Relaxed structures: TaMo4Se10

In TaMo4Se10, one Mo atom in 8 (site 3 of 4) was replaced by V, Sb or W. All runs used one cell of 30 atoms, in which the atoms and the lattice relaxed.

TaMo4Se10 (P1), relaxed in rVV10:
30
Lattice="-4.9093 -6.6595 0.157 2.9448 -1.9629 8.2735 -6.8579 6.6465 -0.1635" pbc="T T T"
Ta -11.761 -0.011 -0.004
Ta -5.877 -0.004 -0.001
Se -9.775 1.622 0.386
Se -3.892 1.628 0.39
Se -6.868 -2.042 1.295
Se -0.985 -2.036 1.298
Mo -8.823 -0.407 1.673
Mo -2.939 -0.401 1.676
Se -6.873 1.227 2.071
Se -5.899 -5.426 2.232
Se -4.906 4.238 2.757
Se -3.931 -2.415 2.918
Mo -5.891 -0.799 3.335
Mo -0.007 -0.792 3.339
Se -3.935 0.835 3.689
Se -2.961 -5.818 3.85
Se -6.875 -2.812 4.582
Se -0.991 -2.806 4.585
Mo -8.834 -1.181 4.933
Mo -2.95 -1.175 4.937
Se -6.877 0.436 5.352
Se -0.993 0.443 5.355
Se -4.902 3.449 6.04
Se -3.928 -3.204 6.2
Mo -5.882 -1.572 6.596
Mo 0.002 -1.565 6.599
Se -3.931 0.065 6.978
Se -2.956 -6.588 7.139
Se -6.826 -3.608 7.883
Se -0.942 -3.601 7.886

TaMo4Se10 (P1), relaxed in HSE06+D3(BJ):
30
Lattice="-4.7332 -6.2804 0.1986 2.84 -1.9104 7.978 -6.6223 6.276 -0.2004" pbc="T T T"
Ta -11.348 -0.002 0
Ta -5.671 0 0.001
Se -9.428 1.595 0.385
Se -3.75 1.597 0.386
Se -6.631 -1.994 1.248
Se -0.953 -1.991 1.249
Mo -8.513 -0.389 1.615
Mo -2.836 -0.386 1.616
Se -6.634 1.208 2.013
Se -5.69 -5.07 2.212
Se -4.74 3.926 2.607
Se -3.796 -2.352 2.806
Mo -5.685 -0.772 3.218
Mo -0.007 -0.769 3.219
Se -3.797 0.821 3.566
Se -2.852 -5.457 3.765
Se -6.637 -2.737 4.416
Se -0.959 -2.734 4.417
Mo -8.526 -1.142 4.762
Mo -2.849 -1.14 4.763
Se -6.636 0.436 5.171
Se -0.959 0.438 5.172
Se -4.742 3.155 5.767
Se -3.797 -3.123 5.967
Mo -5.679 -1.523 6.366
Mo -0.001 -1.521 6.367
Se -3.796 0.078 6.736
Se -2.852 -6.2 6.935
Se -6.583 -3.515 7.596
Se -0.905 -3.513 7.597

V substituting for Mo (site 3 of 4) in TaMo4Se10 (P1), 1 in 8, spin-polarized, relaxed in rVV10:
30
Lattice="-4.9019 -6.6526 0.161 2.9406 -1.9661 8.2684 -6.8569 6.6466 -0.1628" pbc="T T T"
Ta -5.824 0 -0.001
Se -9.75 1.574 0.403
Se -3.877 1.647 0.398
Se -6.888 -2.003 1.301
Se -0.98 -2.032 1.303
V -8.802 -0.408 1.708
Mo -2.94 -0.4 1.677
Se -6.89 1.198 2.063
Se -5.886 -5.424 2.238
Se -4.901 4.27 2.741
Se -3.927 -2.419 2.916
Mo -5.879 -0.802 3.358
Mo -0.026 -0.799 3.37
Se -3.93 0.841 3.69
Se -2.945 -5.837 3.826
Se -6.879 -2.834 4.559
Se -0.998 -2.821 4.591
Mo -8.808 -1.181 4.946
Mo -2.941 -1.173 4.934
Se -6.879 0.47 5.342
Se -0.998 0.454 5.37
Se -4.91 3.433 6.025
Se -3.938 -3.191 6.2
Mo -5.908 -1.555 6.538
Mo -0.004 -1.566 6.594
Se -3.938 0.056 6.976
Se -2.956 -6.567 7.134
Se -6.807 -3.562 7.915
Se -0.932 -3.621 7.881
Ta 2.91 -1.956 8.242

Sb substituting for Mo (site 3 of 4) in TaMo4Se10 (P1), 1 in 8, relaxed in rVV10:
30
Lattice="-4.9807 -6.7035 0.1927 2.9883 -2.0175 8.4154 -6.9679 6.6978 -0.1948" pbc="T T T"
Se -10.033 1.675 0.19
Se -3.871 1.665 0.423
Se -6.732 -2.053 1.287
Se -0.961 -2.021 1.359
Sb -8.946 -0.436 1.668
Mo -2.953 -0.41 1.732
Se -6.769 1.236 2.086
Se -5.935 -5.518 2.32
Se -5.117 4.216 2.947
Se -3.903 -2.459 2.988
Mo -5.826 -0.815 3.408
Mo -0.113 -0.851 3.54
Se -3.908 0.835 3.781
Se -3.128 -5.935 4.103
Se -7.013 -2.819 4.546
Se -1.073 -2.876 4.758
Mo -8.995 -1.242 5.13
Mo -3.001 -1.208 5.053
Se -7.022 0.44 5.332
Se -1.068 0.41 5.533
Se -5.046 3.393 6.119
Se -4.038 -3.206 6.347
Mo -6.06 -1.569 6.54
Mo 0.002 -1.606 6.741
Se -4.042 -0.008 7.11
Se -3.05 -6.619 7.311
Se -7.057 -3.615 7.807
Se -0.88 -3.668 8.04
Ta 2.862 -1.988 8.313
Ta -2.818 -1.993 8.377

Sb substituting for Mo (site 3 of 4) in TaMo4Se10 (P1), 1 in 8, relaxed in HSE06+D3(BJ):
30
Lattice="-4.7947 -6.3968 0.1926 2.8823 -1.9386 8.0928 -6.7168 6.398 -0.1978" pbc="T T T"
Se -9.65 1.624 0.218
Se -3.727 1.645 0.411
Se -6.504 -1.995 1.249
Se -0.94 -1.977 1.302
Sb -8.602 -0.412 1.608
Mo -2.862 -0.391 1.663
Se -6.545 1.213 2.027
Se -5.725 -5.225 2.247
Se -4.915 4.001 2.786
Se -3.772 -2.396 2.862
Mo -5.622 -0.787 3.312
Mo -0.109 -0.818 3.397
Se -3.776 0.844 3.64
Se -2.99 -5.636 3.924
Se -6.755 -2.754 4.379
Se -1.031 -2.795 4.561
Mo -2.885 -1.152 4.843
Mo -8.638 -1.19 4.93
Se -6.765 0.466 5.155
Se -1.02 0.435 5.317
Se -4.864 3.182 5.846
Se -3.887 -3.106 6.089
Mo -5.832 -1.502 6.284
Mo 0.008 -1.539 6.474
Se -3.891 0.032 6.838
Se -2.926 -6.269 7.03
Se -6.781 -3.495 7.537
Se -0.844 -3.563 7.717
Ta -2.704 -1.908 8.049
Ta 2.744 -1.911 7.988

W substituting for Mo (site 3 of 4) in TaMo4Se10 (P1), 1 in 8, relaxed in rVV10:
30
Lattice="-4.9031 -6.6598 0.1572 2.943 -1.9648 8.2665 -6.8601 6.6549 -0.1606" pbc="T T T"
Ta -4.901 -6.658 0.162
Se -9.771 1.63 0.393
Se -3.891 1.633 0.389
Se -6.87 -2.039 1.294
Se -0.99 -2.038 1.295
W -8.82 -0.401 1.675
Mo -2.94 -0.399 1.675
Se -6.872 1.234 2.073
Se -5.896 -5.423 2.231
Se -4.908 4.243 2.756
Se -3.934 -2.413 2.915
Mo -5.891 -0.796 3.339
Mo -0.01 -0.791 3.332
Se -3.935 0.838 3.688
Se -2.953 -5.817 3.848
Se -6.871 -2.812 4.584
Se -0.991 -2.806 4.579
Mo -8.825 -1.176 4.936
Mo -2.949 -1.173 4.933
Se -0.991 0.445 5.349
Se -6.871 0.443 5.355
Se -4.906 3.455 6.037
Se -3.926 -3.203 6.193
Mo -5.877 -1.568 6.592
Mo 0.003 -1.565 6.592
Se -3.927 0.071 6.973
Se -2.949 -6.588 7.134
Se -6.825 -3.605 7.881
Se -0.946 -3.601 7.877
Ta -2.931 -1.963 8.262

W substituting for Mo (site 3 of 4) in TaMo4Se10 (P1), 1 in 8, relaxed in HSE06+D3(BJ):
30
Lattice="-4.7345 -6.2985 0.1841 2.8408 -1.8977 7.9799 -6.6211 6.2915 -0.1877" pbc="T T T"
Ta -11.349 -0.005 0
Se -9.43 1.6 0.382
Se -3.749 1.6 0.383
Se -6.629 -1.995 1.248
Se -0.957 -1.991 1.25
W -8.517 -0.388 1.617
Mo -2.839 -0.385 1.617
Se -6.633 1.213 2.011
Se -5.695 -5.084 2.196
Se -4.738 3.939 2.626
Se -3.796 -2.351 2.809
Mo -5.683 -0.769 3.221
Mo -0.008 -0.764 3.217
Se -3.797 0.827 3.566
Se -2.854 -5.464 3.757
Se -6.635 -2.735 4.418
Se -0.958 -2.729 4.416
Mo -8.521 -1.137 4.766
Mo -2.846 -1.134 4.764
Se -6.634 0.445 5.171
Se -0.957 0.448 5.168
Se -4.74 3.18 5.784
Se -3.796 -3.115 5.968
Mo -5.679 -1.514 6.363
Mo -0.002 -1.511 6.364
Se -3.795 0.089 6.733
Se -2.852 -6.207 6.921
Se -6.584 -3.511 7.596
Se -0.904 -3.504 7.598
Ta -2.824 -1.897 7.976
